Relaxed structures: Nb12PtSn3

One point defect at a time was put into Nb12PtSn3: Nb vacancy (site 1 of 5); Nb vacancy (site 5 of 5); Sn vacancy (site 1 of 2). The perfect cell has 32 atoms. Its lattice was held, and the atoms relaxed.

Nb12PtSn3 (Pmmm), relaxed in r2SCAN:
{"group": "Pmmm", "cell": {"a": 5.235, "b": 5.274, "c": 10.588}, "sites": [["Nb", "2m", 0, 0.2564, 0], ["Nb", "2n", 0, 0.2429, 0.5], ["Nb", "2s", 0.5, 0, 0.1167], ["Nb", "2s", 0.5, 0, 0.3704], ["Nb", "4x", 0.252, 0.5, 0.2447], ["Pt", "1f", 0.5, 0.5, 0], ["Sn", "1h", 0.5, 0.5, 0.5], ["Sn", "2q", 0, 0, 0.2504]]}

Nb12PtSn3 (Pmmm), relaxed in PBEsol:
{"group": "Pmmm", "cell": {"a": 5.195, "b": 5.23, "c": 10.496}, "sites": [["Nb", "2m", 0, 0.2568, 0], ["Nb", "2n", 0, 0.2438, 0.5], ["Nb", "2s", 0.5, 0, 0.1174], ["Nb", "2s", 0.5, 0, 0.3708], ["Nb", "4x", 0.2521, 0.5, 0.2441], ["Pt", "1f", 0.5, 0.5, 0], ["Sn", "1h", 0.5, 0.5, 0.5], ["Sn", "2q", 0, 0, 0.2508]]}

Nb12PtSn3 (Pmmm), relaxed in r2SCAN+SOC:
{"group": "Pmmm", "cell": {"a": 5.24, "b": 5.271, "c": 10.584}, "sites": [["Nb", "2m", 0, 0.2562, 0], ["Nb", "2n", 0, 0.2435, 0.5], ["Nb", "2s", 0.5, 0, 0.117], ["Nb", "2s", 0.5, 0, 0.3703], ["Nb", "4x", 0.2523, 0.5, 0.2445], ["Pt", "1f", 0.5, 0.5, 0], ["Sn", "1h", 0.5, 0.5, 0.5], ["Sn", "2q", 0, 0, 0.2505]]}

A neutral Nb vacancy (site 1 of 5) in Nb12PtSn3 (Pmmm), 32-atom cell, relaxed in r2SCAN:
{"group": "Fmm2", "cell": {"a": 10.471, "b": 21.176, "c": 10.548}, "sites": [["Nb", "4a", 0, 0, 0.3583], ["Nb", "4a", 0, 0, 0.625], ["Nb", "4a", 0, 0, 0.876], ["Nb", "8c", 0, 0.2487, 0.6217], ["Nb", "8c", 0, 0.2497, 0.3778], ["Nb", "16e", 0.1238, 0.1232, 0.7505], ["Nb", "16e", 0.1303, 0.121, 0.2516], ["Nb", "16e", 0.2486, 0.058, 0.5033], ["Nb", "16e", 0.2497, 0.1847, 0.4988], ["Pt", "8d", 0.2485, 0, 0.7475], ["Sn", "8b", 0.25, 0.25, 0.2495], ["Sn", "8c", 0, 0.1238, 0.4976], ["Sn", "8c", 0, 0.1243, 0.0037]]}

A neutral Nb vacancy (site 1 of 5) in Nb12PtSn3 (Pmmm), 32-atom cell, relaxed in PBEsol:
{"group": "Fmm2", "cell": {"a": 10.39, "b": 20.992, "c": 10.46}, "sites": [["Nb", "4a", 0, 0, 0.3578], ["Nb", "4a", 0, 0, 0.6257], ["Nb", "4a", 0, 0, 0.8762], ["Nb", "8c", 0, 0.249, 0.6217], ["Nb", "8c", 0, 0.2497, 0.3778], ["Nb", "16e", 0.1241, 0.1228, 0.7505], ["Nb", "16e", 0.1295, 0.1208, 0.2515], ["Nb", "16e", 0.2485, 0.0584, 0.5025], ["Nb", "16e", 0.2498, 0.185, 0.4991], ["Pt", "8d", 0.2483, 0, 0.7479], ["Sn", "8b", 0.25, 0.25, 0.2497], ["Sn", "8c", 0, 0.124, 0.4981], ["Sn", "8c", 0, 0.1241, 0.0037]]}

A neutral Nb vacancy (site 1 of 5) in Nb12PtSn3 (Pmmm), 32-atom cell, relaxed in r2SCAN+SOC:
{"group": "Fmm2", "cell": {"a": 10.48, "b": 21.168, "c": 10.541}, "sites": [["Nb", "4a", 0, 0, 0.3581], ["Nb", "4a", 0, 0, 0.6254], ["Nb", "4a", 0, 0, 0.8766], ["Nb", "8c", 0, 0.2487, 0.6218], ["Nb", "8c", 0, 0.2496, 0.3775], ["Nb", "16e", 0.1239, 0.1231, 0.7505], ["Nb", "16e", 0.1303, 0.1209, 0.2514], ["Nb", "16e", 0.2485, 0.0581, 0.5032], ["Nb", "16e", 0.2496, 0.1847, 0.4988], ["Pt", "8d", 0.2482, 0, 0.7479], ["Sn", "8b", 0.25, 0.25, 0.2494], ["Sn", "8c", 0, 0.1237, 0.4976], ["Sn", "8c", 0, 0.1244, 0.0036]]}

A neutral Nb vacancy (site 5 of 5) in Nb12PtSn3 (Pmmm), 32-atom cell, relaxed in r2SCAN:
31
Lattice="-5.2353 5.2739 0 -5.2353 -5.2739 0 5.2353 0 10.5881" pbc="T T T"
Nb -5.2 -3.914 0
Nb -5.2 -1.36 0
Nb -5.238 1.35 0.021
Pt -2.632 2.637 0.018
Nb -5.238 3.924 0.021
Nb -7.85 0.007 1.263
Nb -2.614 -0.007 1.263
Nb -6.54 -2.637 2.526
Nb -1.409 -2.637 2.5
Nb -3.944 2.637 2.606
Sn -5.215 -0.027 2.658
Sn 0.02 0.027 2.658
Nb -7.83 -0.064 3.924
Nb -2.595 0.064 3.924
Sn -2.642 -2.637 5.241
Nb -5.264 -1.269 5.342
Nb -0.008 -1.29 5.292
Nb -5.243 1.29 5.292
Nb -0.028 1.269 5.342
Sn -2.616 2.637 5.294
Nb -2.61 -0.001 6.651
Nb 2.625 0.001 6.651
Nb -1.328 -2.637 7.994
Sn -5.226 0.009 7.954
Sn 0.009 -0.009 7.954
Nb -3.908 2.637 7.971
Nb -1.307 2.637 8.008
Nb 1.325 2.637 7.987
Nb -2.594 -0.047 9.365
Nb 2.641 0.047 9.365
Pt 2.576 -2.637 10.564

A neutral Nb vacancy (site 5 of 5) in Nb12PtSn3 (Pmmm), 32-atom cell, relaxed in PBEsol:
31
Lattice="-5.195 5.23 0 -5.195 -5.23 0 5.195 0 10.4959" pbc="T T T"
Nb -5.166 -3.882 -0.001
Nb -5.166 -1.348 -0.001
Nb -5.198 1.34 0.024
Pt -2.603 2.615 0.015
Nb -5.198 3.89 0.024
Nb -7.788 0.004 1.258
Nb -2.593 -0.004 1.258
Nb -6.488 -2.615 2.514
Nb -1.4 -2.615 2.473
Sn -5.168 -0.035 2.637
Sn 0.027 0.035 2.637
Nb -3.913 2.615 2.581
Nb -7.763 -0.059 3.895
Nb -2.568 0.059 3.895
Sn -2.624 -2.615 5.189
Nb -0.009 -1.281 5.242
Nb -5.204 1.281 5.242
Nb -5.225 -1.267 5.291
Nb -0.03 1.267 5.291
Sn -2.6 2.615 5.251
Nb -2.592 -0.006 6.589
Nb 2.603 0.006 6.589
Nb -1.319 -2.615 7.925
Nb 1.312 -2.615 7.902
Sn -5.186 0.006 7.88
Sn 0.009 -0.006 7.88
Nb -1.302 2.615 7.946
Nb 1.323 2.615 7.925
Nb -2.576 -0.04 9.276
Nb 2.619 0.04 9.276
Pt 2.553 -2.615 10.477

A neutral Nb vacancy (site 5 of 5) in Nb12PtSn3 (Pmmm), 32-atom cell, relaxed in r2SCAN+SOC:
31
Lattice="-5.24 5.2706 0 -5.24 -5.2706 0 5.24 0 10.5841" pbc="T T T"
Nb -5.206 -3.913 0
Nb -5.206 -1.358 0
Nb -5.243 1.348 0.021
Pt -2.632 2.635 0.02
Nb -5.243 3.922 0.021
Nb -7.858 0.009 1.265
Nb -2.618 -0.009 1.265
Nb -6.545 -2.635 2.527
Nb -1.416 -2.635 2.499
Nb -3.946 2.635 2.604
Sn -5.221 -0.026 2.657
Sn 0.019 0.026 2.657
Nb -7.837 -0.062 3.922
Nb -2.597 0.062 3.922
Sn -2.644 -2.635 5.242
Nb -5.268 -1.271 5.339
Nb -0.008 -1.291 5.289
Nb -5.248 1.291 5.289
Nb -0.028 1.271 5.339
Sn -2.619 2.635 5.29
Nb -2.612 0 6.649
Nb 2.628 0 6.649
Sn -5.23 0.009 7.949
Sn 0.01 -0.009 7.949
Nb -1.329 -2.635 7.993
Nb -3.91 2.635 7.968
Nb -1.31 2.635 8.004
Nb 1.328 2.635 7.989
Nb -2.596 -0.046 9.359
Nb 2.644 0.046 9.359
Pt 2.58 -2.635 10.558

A neutral Sn vacancy (site 1 of 2) in Nb12PtSn3 (Pmmm), 32-atom cell, relaxed in r2SCAN:
{"group": "Fmmm", "cell": {"a": 10.471, "b": 10.548, "c": 21.176}, "sites": [["Nb", "16k", 0.25, 0.1219, 0.25], ["Nb", "16m", 0, 0.2469, 0.4358], ["Nb", "16m", 0, 0.2489, 0.1913], ["Nb", "16n", 0.1208, 0, 0.3734], ["Nb", "16n", 0.1254, 0, 0.1274], ["Nb", "16o", 0.2426, 0.1298, 0.5], ["Pt", "8i", 0, 0, 0.2506], ["Sn", "4a", 0, 0, 0], ["Sn", "16j", 0.25, 0.25, 0.1252]]}

A neutral Sn vacancy (site 1 of 2) in Nb12PtSn3 (Pmmm), 32-atom cell, relaxed in PBEsol:
{"group": "Fmmm", "cell": {"a": 10.39, "b": 10.46, "c": 20.992}, "sites": [["Nb", "16k", 0.25, 0.1219, 0.25], ["Nb", "16m", 0, 0.2454, 0.0637], ["Nb", "16m", 0, 0.2492, 0.309], ["Nb", "16n", 0.1211, 0, 0.1265], ["Nb", "16n", 0.1248, 0, 0.3723], ["Nb", "16o", 0.2418, 0.1288, 0], ["Pt", "8i", 0, 0, 0.2494], ["Sn", "4b", 0, 0, 0.5], ["Sn", "16j", 0.25, 0.25, 0.1249]]}

A neutral Sn vacancy (site 1 of 2) in Nb12PtSn3 (Pmmm), 32-atom cell, relaxed in r2SCAN+SOC:
{"group": "Fmmm", "cell": {"a": 10.48, "b": 10.541, "c": 21.168}, "sites": [["Nb", "16k", 0.25, 0.122, 0.25], ["Nb", "16m", 0, 0.2468, 0.0643], ["Nb", "16m", 0, 0.2489, 0.3089], ["Nb", "16n", 0.1209, 0, 0.1267], ["Nb", "16n", 0.1252, 0, 0.3725], ["Nb", "16o", 0.2428, 0.1295, 0], ["Pt", "8i", 0, 0, 0.2494], ["Sn", "4b", 0, 0, 0.5], ["Sn", "16j", 0.25, 0.25, 0.1251]]}
